Relaxed structures: Pnma CaTiO3(001) on Fd-3m Si(110)

1 cell of CaTiO3(001) on 2 of Si(110), with [100] along [001]; the film is strained by +0.8% and −0.2% in the plane and −0.1% along its normal. The learned potential PET-MAD placed the film on the substrate, for up to three pairs of terminations. DFT then relaxed up to 6 Å on each side of the interface, with the rest of the substrate held and the rest of the film rigid, and the same atoms of each slab alone.

The strained slab of Pnma CaTiO3(001) alone (14 Ca, 42 O and 14 Ti atoms), relaxed in r2SCAN+rVV10:
70
Lattice="0 5.431 0 -7.6806 0 0 0 0 32" pbc="T T F"
O -7.606 1.514 7.064
O -3.89 1.514 7.064
O -1.908 3.449 7.584
Ca -1.908 0.407 7.771
Ca -5.748 0.36 7.981
Ti -3.782 2.994 8.001
Ti -0.034 2.994 8.001
O -5.748 3.417 8.034
O -3.64 4.908 9.045
O -0.176 4.907 9.045
O -3.583 2.218 9.625
O -0.233 2.218 9.624
O -5.748 0.689 10.261
Ti -7.663 0.47 10.622
Ti -3.832 0.47 10.624
Ca -1.908 3.465 10.637
Ca -5.748 3.015 10.69
O -1.908 0.426 11.009
O -7.363 4.387 11.746
O -4.134 4.386 11.745
O -7.373 1.669 12.217
O -4.125 1.67 12.219
O -1.906 3.126 12.916
Ca -5.752 0.298 13.272
Ti -7.667 3.23 13.317
Ti -3.827 3.231 13.317
Ca -1.904 0.734 13.362
O -5.749 3.333 13.715
O -3.529 4.813 14.431
O -0.289 4.803 14.437
O -3.527 2.096 14.879
O -0.284 2.088 14.875
O -5.749 0.614 15.597
Ti -7.668 0.515 15.996
Ti -3.827 0.515 15.996
Ca -5.75 3.013 16.041
Ca -1.902 3.448 15.952
O -1.906 0.414 16.395
O -7.37 4.372 17.116
O -4.126 4.365 17.111
O -7.371 1.658 17.553
O -4.131 1.651 17.557
O -1.906 3.126 18.274
Ca -5.752 0.298 18.63
Ca -1.904 0.734 18.72
Ti -7.667 3.23 18.674
Ti -3.827 3.231 18.674
O -5.749 3.333 19.073
O -3.529 4.813 19.789
O -0.289 4.803 19.795
O -3.524 2.093 20.237
O -0.293 2.086 20.234
O -5.749 0.628 20.978
Ca -1.904 3.469 21.305
Ti -7.665 0.584 21.38
Ti -3.819 0.586 21.38
Ca -5.747 3.03 21.357
O -1.909 0.37 21.741
O -7.426 4.266 22.374
O -4.071 4.267 22.373
O -7.472 1.58 22.943
O -4.025 1.582 22.945
Ca -1.907 0.697 24.024
O -1.907 3.062 23.976
Ti -7.621 3.498 24.002
Ti -3.873 3.497 24
Ca -5.746 0.656 24.23
O -5.748 3.044 24.428
O -3.764 4.982 24.932
O -0.047 4.985 24.933
